Relaxed surfaces of RuIr2O6 (P42/mnm)

Miller indices refer to the conventional cell with roughly a = 4.5 Å, c = 9.4 Å. A slab's termination, or an adsorbate's site, needn't be the most stable one. Unless it was free, the lattice is the bulk crystal's, which may come from another functional.

A (110) slab (12 Ir, 36 O and 6 Ru atoms, net moment 4.8 μB), relaxed in r2SCAN:
54
Lattice="6.3445 0 0 0 9.4413 0 0 0 23.2078" pbc="T T F"
O 0 0 7.238
O 0 3.175 7.24
O 0 6.266 7.24
Ru 0 4.721 8.308
O 1.976 4.721 8.319
O 4.369 4.721 8.319
Ir 0 1.571 8.416
O 1.956 1.563 8.41
O 4.388 1.563 8.41
Ir 0 7.871 8.416
O 1.956 7.878 8.41
O 4.388 7.878 8.41
Ru 3.172 0 8.51
Ir 3.172 3.144 8.475
Ir 3.172 6.297 8.475
O 0 3.186 9.646
O 0 6.256 9.646
O 0 0 9.652
O 3.172 0 10.383
O 3.172 3.16 10.386
O 3.172 6.282 10.386
Ru 0 0 11.604
O 1.213 1.573 11.604
Ir 3.172 1.58 11.604
O 5.132 1.573 11.604
Ir 0 3.151 11.604
O 1.222 4.721 11.604
Ru 3.172 4.721 11.604
O 5.122 4.721 11.604
Ir 0 6.29 11.604
O 1.213 7.868 11.604
Ir 3.172 7.861 11.604
O 5.132 7.868 11.604
O 3.172 0 12.825
O 3.172 3.16 12.822
O 3.172 6.282 12.822
O 0 0 13.556
O 0 3.186 13.562
O 0 6.256 13.562
Ru 3.172 0 14.698
Ir 3.172 3.144 14.733
Ir 3.172 6.297 14.733
Ir 0 1.571 14.791
O 1.956 1.563 14.798
O 4.388 1.563 14.798
Ir 0 7.871 14.791
O 1.956 7.878 14.798
O 4.388 7.878 14.798
Ru 0 4.721 14.899
O 1.976 4.721 14.888
O 4.369 4.721 14.888
O 0 0 15.97
O 0 3.175 15.968
O 0 6.266 15.968

A (110) slab with H2O added as an adsorbate (2 H, 12 Ir, 37 O and 6 Ru atoms, net moment 4.5 μB), relaxed in r2SCAN with the first 33 atoms held:
57
Lattice="6.3445 0 0 0 9.4413 0 0 0 23.2078" pbc="T T F"
O 0 0 5.988
O 0 3.175 5.99
O 0 6.266 5.99
Ru 0 4.721 7.058
O 1.976 4.721 7.069
O 4.369 4.721 7.069
Ir 0 1.571 7.166
O 1.956 1.563 7.16
O 4.388 1.563 7.16
Ir 3.172 3.144 7.225
Ir 3.172 6.297 7.225
Ir 0 7.871 7.166
O 1.956 7.878 7.16
O 4.388 7.878 7.16
Ru 3.172 0 7.26
O 0 0 8.402
O 0 3.186 8.396
O 0 6.256 8.396
O 3.172 0 9.133
O 3.172 3.16 9.136
O 3.172 6.282 9.136
Ru 0 0 10.354
O 1.213 1.573 10.354
Ir 3.172 1.58 10.354
O 5.132 1.573 10.354
Ir 0 3.151 10.354
O 1.222 4.721 10.354
Ru 3.172 4.721 10.354
O 5.122 4.721 10.354
Ir 0 6.29 10.354
O 1.213 7.868 10.354
Ir 3.172 7.861 10.354
O 5.132 7.868 10.354
O 3.189 -0.001 11.568
O 3.216 3.16 11.58
O 3.181 6.283 11.566
O 6.296 3.18 12.316
O 6.29 6.257 12.312
O 6.289 9.436 12.304
Ru 3.133 9.43 13.436
O 1.904 1.539 13.484
Ir 6.299 1.56 13.546
Ir 3.102 3.134 13.52
O 1.915 4.73 13.527
Ir 3.134 6.285 13.473
O 1.922 7.87 13.517
Ir 6.308 7.868 13.541
O 4.338 1.555 13.614
Ru 6.298 4.716 13.632
O 4.35 7.87 13.582
O 4.324 4.71 13.667
O 6.335 6.258 14.701
O 6.33 9.435 14.727
O 0.083 3.171 14.778
H 1.608 3.147 15.491
O 2.617 3.187 15.576
H 2.907 2.406 16.063

A (110) slab with H2O added as an adsorbate (2 H, 12 Ir, 37 O and 6 Ru atoms, net moment 4.5 μB), relaxed in r2SCAN with the first 33 atoms held:
57
Lattice="6.3445 0 0 0 9.4413 0 0 0 23.2078" pbc="T T F"
O 0 0 5.988
O 0 3.175 5.99
O 0 6.266 5.99
Ru 0 4.721 7.058
O 1.976 4.721 7.069
O 4.369 4.721 7.069
Ir 0 1.571 7.166
O 1.956 1.563 7.16
O 4.388 1.563 7.16
Ir 3.172 3.144 7.225
Ir 3.172 6.297 7.225
Ir 0 7.871 7.166
O 1.956 7.878 7.16
O 4.388 7.878 7.16
Ru 3.172 0 7.26
O 0 0 8.402
O 0 3.186 8.396
O 0 6.256 8.396
O 3.172 0 9.133
O 3.172 3.16 9.136
O 3.172 6.282 9.136
Ru 0 0 10.354
O 1.213 1.573 10.354
Ir 3.172 1.58 10.354
O 5.132 1.573 10.354
Ir 0 3.151 10.354
O 1.222 4.721 10.354
Ru 3.172 4.721 10.354
O 5.122 4.721 10.354
Ir 0 6.29 10.354
O 1.213 7.868 10.354
Ir 3.172 7.861 10.354
O 5.132 7.868 10.354
O 3.158 3.161 11.567
O 3.158 6.283 11.565
O 3.135 9.439 11.582
O 0.042 3.186 12.309
O 0.04 6.254 12.31
O 0.039 9.44 12.311
Ru 3.221 0.002 13.498
Ir 0.029 1.58 13.534
O 4.427 1.58 13.466
Ir 3.194 3.14 13.477
Ir 3.193 6.292 13.475
Ir 0.028 7.859 13.537
O 4.424 7.859 13.472
O 1.985 1.559 13.587
Ru 0.018 4.72 13.648
O 4.389 4.718 13.602
O 1.984 7.879 13.606
O 1.997 4.718 13.681
O 6.26 0 14.749
O 6.343 3.178 14.717
O 6.34 6.262 14.724
H 4.774 0.034 15.455
O 3.764 0.084 15.567
H 3.491 8.76 16.086

A (110) slab with NH3 added as an adsorbate (3 H, 12 Ir, 1 N, 36 O and 6 Ru atoms, net moment 4.5 μB), relaxed in r2SCAN with the first 33 atoms held:
58
Lattice="6.3445 0 0 0 9.4413 0 0 0 23.2078" pbc="T T F"
O 0 0 5.988
O 0 3.175 5.99
O 0 6.266 5.99
Ru 0 4.721 7.058
O 1.976 4.721 7.069
O 4.369 4.721 7.069
Ir 0 1.571 7.166
O 1.956 1.563 7.16
O 4.388 1.563 7.16
Ir 3.172 3.144 7.225
Ir 3.172 6.297 7.225
Ir 0 7.871 7.166
O 1.956 7.878 7.16
O 4.388 7.878 7.16
Ru 3.172 0 7.26
O 0 0 8.402
O 0 3.186 8.396
O 0 6.256 8.396
O 3.172 0 9.133
O 3.172 3.16 9.136
O 3.172 6.282 9.136
Ru 0 0 10.354
O 1.213 1.573 10.354
Ir 3.172 1.58 10.354
O 5.132 1.573 10.354
Ir 0 3.151 10.354
O 1.222 4.721 10.354
Ru 3.172 4.721 10.354
O 5.122 4.721 10.354
Ir 0 6.29 10.354
O 1.213 7.868 10.354
Ir 3.172 7.861 10.354
O 5.132 7.868 10.354
O 3.178 0 11.566
O 3.183 3.164 11.572
O 3.177 6.282 11.563
O 6.332 3.181 12.318
O 6.331 6.252 12.316
O 6.331 9.435 12.308
Ru 3.16 9.428 13.433
O 1.94 1.54 13.537
Ir 6.333 1.561 13.546
Ir 3.157 3.129 13.547
Ir 3.162 6.288 13.473
O 1.946 7.87 13.539
Ir 6.334 7.866 13.546
O 4.377 1.544 13.571
O 1.957 4.725 13.614
Ru 6.334 4.713 13.645
O 4.377 7.871 13.558
O 4.361 4.722 13.654
O 6.342 6.257 14.724
O 6.338 9.436 14.735
O 0.016 3.171 14.761
N 3.041 3.112 15.62
H 2.05 3.092 15.867
H 3.518 2.31 16.021
H 3.473 3.949 16.002
